Relaxed structures: Cs3RbNa2P2

In Cs3RbNa2P2, every P atom was replaced by As or Sb. Each began in the structure of Cs3RbNa2P2, and the atoms and the lattice relaxed within its symmetry.

Cs3RbNa2P2 (P3m1), relaxed in SG4 (VASP):
{"group": "P3m1", "cell": {"a": 5.207, "c": 12.66}, "sites": [["Cs", "1a", 0, 0, 0.1057], ["Cs", "1c", "2/3", "1/3", 0.5878], ["Cs", "1c", "2/3", "1/3", 0.8944], ["Na", "1b", "1/3", "2/3", 0.2641], ["Na", "1b", "1/3", "2/3", 0.7404], ["P", "1a", 0, 0, 0.7407], ["P", "1c", "2/3", "1/3", 0.2632], ["Rb", "1a", 0, 0, 0.4036]]}

Cs3RbNa2P2 (P3m1), relaxed in SCAN (VASP):
{"group": "P3m1", "cell": {"a": 5.292, "c": 12.292}, "sites": [["Cs", "1a", 0, 0, 0.0987], ["Cs", "1c", "2/3", "1/3", 0.5858], ["Cs", "1c", "2/3", "1/3", 0.9021], ["Na", "1b", "1/3", "2/3", 0.2587], ["Na", "1b", "1/3", "2/3", 0.7421], ["P", "1a", 0, 0, 0.7447], ["P", "1c", "2/3", "1/3", 0.2615], ["Rb", "1a", 0, 0, 0.4064]]}

Cs3RbNa2As2 (P3m1), relaxed in SG4 (VASP):
{"group": "P3m1", "cell": {"a": 5.411, "c": 12.103}, "sites": [["As", "1a", 0, 0, 0.7448], ["As", "1c", "2/3", "1/3", 0.2575], ["Cs", "1a", 0, 0, 0.0953], ["Cs", "1c", "2/3", "1/3", 0.5855], ["Cs", "1c", "2/3", "1/3", 0.9045], ["Na", "1b", "1/3", "2/3", 0.2602], ["Na", "1b", "1/3", "2/3", 0.7442], ["Rb", "1a", 0, 0, 0.408]]}

Cs3RbNa2As2 (P3m1), relaxed in HSE06 (our DFT code):
{"group": "P3m1", "cell": {"a": 5.398, "c": 12.963}, "sites": [["As", "1a", 0, 0, 0.742], ["As", "1c", "2/3", "1/3", 0.2629], ["Cs", "1a", 0, 0, 0.1045], ["Cs", "1c", "2/3", "1/3", 0.5874], ["Cs", "1c", "2/3", "1/3", 0.8952], ["Na", "1b", "1/3", "2/3", 0.2638], ["Na", "1b", "1/3", "2/3", 0.7412], ["Rb", "1a", 0, 0, 0.4029]]}

Cs3RbNa2As2 (P3m1), relaxed in LDA (CP2K):
{"group": "P3m1", "cell": {"a": 5.297, "c": 11.571}, "sites": [["As", "1a", 0, 0, 0.7443], ["As", "1c", "2/3", "1/3", 0.2569], ["Cs", "1a", 0, 0, 0.0946], ["Cs", "1c", "2/3", "1/3", 0.5819], ["Cs", "1c", "2/3", "1/3", 0.9072], ["Na", "1b", "1/3", "2/3", 0.2612], ["Na", "1b", "1/3", "2/3", 0.7415], ["Rb", "1a", 0, 0, 0.4124]]}

Cs3RbNa2Sb2 (P3m1), relaxed in PBEsol (our DFT code):
{"group": "P3m1", "cell": {"a": 5.717, "c": 12.119}, "sites": [["Cs", "1a", 0, 0, 0.0884], ["Cs", "1c", "2/3", "1/3", 0.5842], ["Cs", "1c", "2/3", "1/3", 0.9114], ["Na", "1b", "1/3", "2/3", 0.2581], ["Na", "1b", "1/3", "2/3", 0.7459], ["Rb", "1a", 0, 0, 0.4113], ["Sb", "1a", 0, 0, 0.7463], ["Sb", "1c", "2/3", "1/3", 0.2545]]}

Cs3RbNa2Sb2 (P3m1), relaxed in SG4 (VASP):
{"group": "P3m1", "cell": {"a": 5.737, "c": 12.176}, "sites": [["Cs", "1a", 0, 0, 0.0889], ["Cs", "1c", "2/3", "1/3", 0.5841], ["Cs", "1c", "2/3", "1/3", 0.9108], ["Na", "1b", "1/3", "2/3", 0.2586], ["Na", "1b", "1/3", "2/3", 0.7456], ["Rb", "1a", 0, 0, 0.4113], ["Sb", "1a", 0, 0, 0.7463], ["Sb", "1c", "2/3", "1/3", 0.2544]]}

Cs3RbNa2Sb2 (P3m1), relaxed in HSE06 (our DFT code):
{"group": "P3m1", "cell": {"a": 5.778, "c": 12.533}, "sites": [["Cs", "1a", 0, 0, 0.0917], ["Cs", "1c", "2/3", "1/3", 0.5844], ["Cs", "1c", "2/3", "1/3", 0.908], ["Na", "1b", "1/3", "2/3", 0.2597], ["Na", "1b", "1/3", "2/3", 0.7448], ["Rb", "1a", 0, 0, 0.4091], ["Sb", "1a", 0, 0, 0.7458], ["Sb", "1c", "2/3", "1/3", 0.2565]]}

Cs3RbNa2Sb2 (P3m1), relaxed in LDA (CP2K):
{"group": "P3m1", "cell": {"a": 5.633, "c": 11.812}, "sites": [["Cs", "1a", 0, 0, 0.0888], ["Cs", "1c", "2/3", "1/3", 0.5825], ["Cs", "1c", "2/3", "1/3", 0.9122], ["Na", "1b", "1/3", "2/3", 0.2568], ["Na", "1b", "1/3", "2/3", 0.7465], ["Rb", "1a", 0, 0, 0.4127], ["Sb", "1a", 0, 0, 0.7468], ["Sb", "1c", "2/3", "1/3", 0.2536]]}

Cs3RbNa2As2 (P3m1), held on the lattice of Cs3RbNa2P2, relaxed in r2SCAN (our DFT code):
{"group": "P3m1", "cell": {"a": 5.275, "c": 12.574}, "sites": [["As", "1a", 0, 0, 0.7438], ["As", "1c", "2/3", "1/3", 0.2606], ["Cs", "1a", 0, 0, 0.0975], ["Cs", "1c", "2/3", "1/3", 0.5843], ["Cs", "1c", "2/3", "1/3", 0.9031], ["Na", "1b", "1/3", "2/3", 0.2611], ["Na", "1b", "1/3", "2/3", 0.7431], ["Rb", "1a", 0, 0, 0.4065]]}

Cs3RbNa2As2 (P3m1), held on the lattice of Cs3RbNa2P2, relaxed in PBEsol (our DFT code):
{"group": "P3m1", "cell": {"a": 5.22, "c": 12.305}, "sites": [["As", "1a", 0, 0, 0.7444], ["As", "1c", "2/3", "1/3", 0.2587], ["Cs", "1a", 0, 0, 0.0966], ["Cs", "1c", "2/3", "1/3", 0.5854], ["Cs", "1c", "2/3", "1/3", 0.9039], ["Na", "1b", "1/3", "2/3", 0.2601], ["Na", "1b", "1/3", "2/3", 0.7441], ["Rb", "1a", 0, 0, 0.4067]]}

Cs3RbNa2As2 (P3m1), held on the lattice of Cs3RbNa2P2, relaxed in SG4 (VASP):
{"group": "P3m1", "cell": {"a": 5.206, "c": 12.701}, "sites": [["As", "1a", 0, 0, 0.7433], ["As", "1c", "2/3", "1/3", 0.2604], ["Cs", "1a", 0, 0, 0.1007], ["Cs", "1c", "2/3", "1/3", 0.5869], ["Cs", "1c", "2/3", "1/3", 0.8999], ["Na", "1b", "1/3", "2/3", 0.2616], ["Na", "1b", "1/3", "2/3", 0.7428], ["Rb", "1a", 0, 0, 0.4044]]}

Cs3RbNa2As2 (P3m1), held on the lattice of Cs3RbNa2P2, relaxed in SCAN (VASP):
{"group": "P3m1", "cell": {"a": 5.28, "c": 12.418}, "sites": [["As", "1a", 0, 0, 0.7428], ["As", "1c", "2/3", "1/3", 0.2615], ["Cs", "1a", 0, 0, 0.0973], ["Cs", "1c", "2/3", "1/3", 0.5827], ["Cs", "1c", "2/3", "1/3", 0.9033], ["Na", "1b", "1/3", "2/3", 0.2624], ["Na", "1b", "1/3", "2/3", 0.7412], ["Rb", "1a", 0, 0, 0.4086]]}

Cs3RbNa2As2 (P3m1), held on the lattice of Cs3RbNa2P2, relaxed in HSE06 (our DFT code) (doubtful: it relaxed to a cell whose proportions differ from the given one's by over 8%):
{"group": "P3m1", "cell": {"a": 5.189, "c": 13.989}, "sites": [["As", "1a", 0, 0, 0.7413], ["As", "1c", "2/3", "1/3", 0.2634], ["Cs", "1a", 0, 0, 0.112], ["Cs", "1c", "2/3", "1/3", 0.5927], ["Cs", "1c", "2/3", "1/3", 0.8891], ["Na", "1b", "1/3", "2/3", 0.2641], ["Na", "1b", "1/3", "2/3", 0.7408], ["Rb", "1a", 0, 0, 0.3966]]}

Cs3RbNa2As2 (P3m1), held on the lattice of Cs3RbNa2P2, relaxed in LDA (CP2K):
{"group": "P3m1", "cell": {"a": 5.172, "c": 11.737}, "sites": [["As", "1a", 0, 0, 0.7441], ["As", "1c", "2/3", "1/3", 0.258], ["Cs", "1a", 0, 0, 0.0954], ["Cs", "1c", "2/3", "1/3", 0.5818], ["Cs", "1c", "2/3", "1/3", 0.9064], ["Na", "1b", "1/3", "2/3", 0.261], ["Na", "1b", "1/3", "2/3", 0.7422], ["Rb", "1a", 0, 0, 0.4111]]}
